Relaxed structures: Pbcm PbO(100) on R-3c LaAlO3(0001)

2 cells of PbO(100) on 2 of LaAlO3(0001), with [010] along [2-1-10]; the film is strained by −1.9% and −2.8% in the plane and +1.5% along its normal. The learned potential PET-MAD placed the film on the substrate, for up to three pairs of terminations. DFT then relaxed up to 6 Å on each side of the interface, with the rest of the substrate held and the rest of the film rigid, and the same atoms of each slab alone.

The interface (18 Al, 18 La, 86 O and 32 Pb atoms), relaxed in r2SCAN+rVV10:
154
Lattice="-2.6748 4.6329 0 -8.0244 -4.6329 0 0 0 57.6" pbc="T T F"
O -5.95 2.6 7.147
La -5.327 -2.929 7.408
O -6.594 -0.942 7.572
O -9.304 -0.268 7.71
Al -8.057 -1.295 8.588
Al -5.385 3.041 8.685
O -6.782 -2.535 9.546
O -2.523 -0.035 9.484
O -4.114 2.171 9.541
O -9.333 -2.216 9.571
O -4.148 -2.184 9.608
La -10.658 -0.005 9.565
La -5.385 -0.006 9.651
O -7.773 -0.012 9.82
Al -2.652 1.532 10.539
Al -5.378 -3.07 10.731
O -5.556 -1.486 11.734
O -3.944 0.643 11.723
O -2.798 3.088 11.724
La -8.071 -1.582 11.781
La -2.634 -1.514 11.822
O -9.307 0.681 11.809
O -1.303 0.866 11.763
O -6.605 1.007 11.836
Al 0 0.002 12.845
Al -5.362 0.017 12.854
O -7.874 -3.089 13.943
La -5.35 -3.089 13.943
O -9.437 -0.902 13.943
O -4.087 -0.902 13.943
O -6.762 -0.642 13.943
O -1.413 -0.642 13.943
O -5.199 1.544 13.943
La -2.675 1.544 13.943
Al -8.024 -1.544 15.032
Al -2.675 -1.544 15.032
O -6.612 -2.186 16.121
O -8.175 0 16.121
La -5.35 0 16.121
O -2.825 0 16.121
La 0 0 16.121
O -6.612 2.186 16.121
O -1.262 2.186 16.121
O -3.937 2.447 16.121
Al -5.35 -3.089 17.21
Al -2.675 1.544 17.21
O -6.762 -3.73 18.298
La -8.024 -1.544 18.298
O -5.199 -1.544 18.298
La -2.675 -1.544 18.298
O -6.762 0.642 18.298
O -1.413 0.642 18.298
O -4.087 0.902 18.298
O -2.524 3.089 18.298
Al -5.35 0 19.387
Al 0 0 19.387
O -8.175 -3.089 20.476
La -5.35 -3.089 20.476
O -6.612 -0.902 20.476
O -9.287 -0.642 20.476
O -3.937 -0.642 20.476
O -5.5 1.544 20.476
La -2.675 1.544 20.476
O -3.937 3.73 20.476
Al -8.029 -1.548 21.581
Al -5.339 3.068 21.573
La -7.98 -4.594 22.641
La -5.389 -0.029 22.605
O -4.101 2.062 22.591
O -1.398 2.397 22.612
O -6.731 -2.405 22.679
O -4.1 -2.185 22.694
O -2.469 -0.067 22.708
O -7.913 -0.001 22.702
Al -2.646 1.525 23.711
Al -5.379 -3.077 23.884
O -2.919 3.12 24.572
O -3.873 0.638 24.848
La -5.313 3.088 24.787
La -8.07 -1.538 24.879
O -9.383 0.667 24.865
O -6.589 0.908 24.86
O -1.222 1.008 24.891
O -5.497 -1.511 24.974
Al -5.322 0.067 25.732
Al -2.67 4.383 25.82
O -9.479 -1.259 26.743
O -1.502 -0.664 26.776
La -2.666 1.375 27.148
O -4.885 0.598 27.292
Pb -4.696 -0.588 29.608
Pb -8.508 -2.732 29.673
Pb -7.924 0.653 29.67
Pb -4.057 2.984 29.729
O -2.82 0.982 29.886
O -6.895 -1.239 30.318
O -9.741 -0.95 30.283
O -5.679 1.318 30.353
O -8.397 -3.244 31.8
O -4.384 -0.94 31.923
O -8.21 1.073 31.853
O -4.217 3.377 31.901
Pb -2.656 0.663 32.255
Pb -9.976 -0.477 32.435
Pb -6.582 -1.675 32.493
Pb -5.99 1.816 32.508
Pb -8.759 -2.68 35.661
Pb -4.747 -0.364 35.661
Pb -8.063 0.755 35.661
Pb -4.05 3.072 35.661
O -6.979 -1.14 36.256
O -9.852 -0.793 36.255
O -2.967 1.176 36.256
O -5.84 1.524 36.255
O -8.516 -3.107 37.846
O -4.503 -0.791 37.846
O -8.32 1.176 37.847
O -4.307 3.493 37.847
Pb -6.724 -1.56 38.442
Pb -10.097 -0.363 38.439
Pb -2.712 0.756 38.442
Pb -6.084 1.953 38.439
Pb -8.759 -2.68 41.664
Pb -4.747 -0.364 41.664
Pb -8.063 0.755 41.665
Pb -4.05 3.072 41.665
O -6.979 -1.14 42.259
O -9.852 -0.793 42.258
O -2.967 1.176 42.259
O -5.84 1.524 42.258
O -8.516 -3.107 43.85
O -4.503 -0.791 43.85
O -8.32 1.176 43.85
O -4.307 3.493 43.85
Pb -6.724 -1.56 44.445
Pb -10.097 -0.363 44.443
Pb -2.712 0.756 44.445
Pb -6.084 1.953 44.443
Pb -8.749 -2.676 47.682
Pb -4.737 -0.36 47.682
Pb -8.057 0.754 47.677
Pb -4.045 3.07 47.677
O -6.973 -1.137 48.267
O -9.847 -0.795 48.267
O -2.961 1.179 48.267
O -5.834 1.521 48.267
O -8.51 -3.103 49.86
O -4.498 -0.787 49.86
O -8.309 1.175 49.859
O -4.296 3.492 49.859
Pb -6.719 -1.56 50.447
Pb -10.086 -0.362 50.444
Pb -2.707 0.757 50.447
Pb -6.074 1.954 50.444

The strained slab of Pbcm PbO(100) alone (32 O and 32 Pb atoms), relaxed in r2SCAN+rVV10:
64
Lattice="-2.6748 4.6329 0 -8.0244 -4.6329 0 0 0 34.56" pbc="T T F"
Pb -8.796 -2.639 6.885
Pb -4.783 -0.322 6.887
Pb -8.097 0.782 6.886
Pb -4.085 3.099 6.886
O -7.006 -1.105 7.488
O -9.886 -0.752 7.487
O -2.994 1.212 7.488
O -5.874 1.565 7.489
O -8.548 -3.072 9.052
O -4.536 -0.756 9.053
O -8.348 1.215 9.052
O -4.337 3.53 9.052
Pb -6.762 -1.532 9.657
Pb -10.135 -0.325 9.655
Pb -2.75 0.783 9.657
Pb -6.122 1.992 9.657
Pb -8.81 -2.629 12.888
Pb -4.798 -0.313 12.888
Pb -8.114 0.806 12.888
Pb -4.101 3.123 12.888
O -7.03 -1.089 13.483
O -9.903 -0.742 13.482
O -3.018 1.227 13.483
O -5.891 1.575 13.482
O -8.566 -3.056 15.073
O -4.554 -0.74 15.073
O -8.37 1.227 15.074
O -4.358 3.544 15.074
Pb -6.775 -1.509 15.669
Pb -10.147 -0.312 15.666
Pb -2.763 0.807 15.669
Pb -6.135 2.004 15.666
Pb -8.81 -2.629 18.891
Pb -4.798 -0.313 18.891
Pb -8.114 0.806 18.892
Pb -4.101 3.123 18.892
O -7.03 -1.089 19.486
O -9.903 -0.742 19.485
O -3.018 1.227 19.486
O -5.891 1.575 19.485
O -8.566 -3.056 21.077
O -4.554 -0.74 21.077
O -8.37 1.227 21.077
O -4.358 3.544 21.077
Pb -6.775 -1.509 21.672
Pb -10.147 -0.312 21.67
Pb -2.763 0.807 21.672
Pb -6.135 2.004 21.67
Pb -8.8 -2.625 24.909
Pb -4.788 -0.309 24.909
Pb -8.108 0.805 24.904
Pb -4.096 3.121 24.904
O -7.024 -1.086 25.494
O -9.898 -0.744 25.494
O -3.012 1.23 25.494
O -5.885 1.572 25.494
O -8.561 -3.052 27.087
O -4.549 -0.736 27.087
O -8.36 1.227 27.086
O -4.347 3.543 27.086
Pb -6.77 -1.509 27.674
Pb -10.137 -0.311 27.671
Pb -2.758 0.808 27.674
Pb -6.125 2.005 27.671
